Relaxed crystal structures

PrAlO3 (R-3c), relaxed in PBE:
{"group": "R-3c", "cell": {"a": 5.402, "c": 13.087}, "sites": [["Pr", "6a", 0, 0, 0.25], ["Al", "6b", 0, 0, 0], ["O", "18e", 0.453, 0, 0.25]]}

Pr2Lu4O9 (C2/m), relaxed in PBE:
{"group": "C2/m", "cell": {"a": 14.432, "b": 3.494, "c": 8.701, "beta": 101.5}, "sites": [["Pr", "4i", 0.6339, 0, 0.4853], ["Lu", "4i", 0.692, 0, 0.1308], ["Lu", "4i", 0.9699, 0, 0.1761], ["O", "4i", 0.1245, 0, 0.2651], ["O", "4i", 0.8253, 0, 0.0337], ["O", "4i", 0.785, 0, 0.3676], ["O", "4i", 0.469, 0, 0.3289], ["O", "2b", 0, 0.5, 0]]}

PrLu3O6 (P21/m), relaxed in PBE:
{"group": "P2_1/m", "cell": {"a": 9.146, "b": 3.399, "c": 9.297, "beta": 107.41}, "sites": [["Pr", "2e", 0.5577, 0.25, 0.1947], ["Lu", "2e", 0.9529, 0.25, 0.3302], ["Lu", "2e", 0.6683, 0.25, 0.5904], ["Lu", "2e", 0.1759, 0.25, 0.0105], ["O", "2e", 0.424, 0.25, 0.592], ["O", "2e", 0.8989, 0.25, 0.5585], ["O", "2e", 0.2952, 0.25, 0.2583], ["O", "2e", 0.9654, 0.25, 0.0999], ["O", "2e", 0.2193, 0.25, 0.7715], ["O", "2e", 0.6196, 0.25, 0.9556]]}

PrTaO4 (C2/c), relaxed in PBE:
{"group": "I2/a", "cell": {"a": 5.2, "b": 11.514, "c": 5.581, "beta": 94.94}, "sites": [["Pr", "4e", 0.25, 0.631, 0], ["Ta", "4e", 0.25, 0.1008, 0], ["O", "8f", 0.0442, 0.0323, 0.2374], ["O", "8f", 0.4899, 0.2045, 0.1486]]}

Lu3AlO6 (P21/c), relaxed in PBE:
{"group": "P2_1/n", "cell": {"a": 5.327, "b": 5.607, "c": 7.906, "beta": 88.75}, "sites": [["Lu", "4e", 0.9762, 0.0608, 0.2492], ["Lu", "2b", 0.5, 0, 0], ["Al", "2c", 0, 0.5, 0], ["O", "4e", 0.1336, 0.4412, 0.2333], ["O", "4e", 0.7133, 0.3188, 0.0667], ["O", "4e", 0.6739, 0.2893, 0.427]]}

Lu2O3 (Pnma), no spin, relaxed in PBE:
{"group": "Pnma", "cell": {"a": 5.822, "b": 8.346, "c": 5.551}, "sites": [["Lu", "4c", 0.0518, 0.25, 0.9802], ["Lu", "4b", 0, 0, 0.5], ["O", "4c", 0.4165, 0.25, 0.1528], ["O", "8d", 0.3134, 0.0815, 0.6826]]}

Pr2Hf4O11 (C2), relaxed in PBE:
{"group": "C2", "cell": {"a": 11.777, "b": 5.321, "c": 7.379, "beta": 107}, "sites": [["Pr", "4c", 0.3378, 0.75, 0.4175], ["Hf", "4c", -0.0009, 0.7389, 0.7429], ["Hf", "4c", 0.8199, 0.2904, 0.9185], ["O", "2a", 0, 0.5058, 0], ["O", "2b", 0, 0.9743, 0.5], ["O", "2b", 0, 0.5284, 0.5], ["O", "4c", 0.852, 0.007, 0.1363], ["O", "4c", 0.8322, 0.5358, 0.1599], ["O", "4c", 0.1202, 0.0144, 0.2398], ["O", "4c", 0.1674, 0.5059, 0.3179]]}
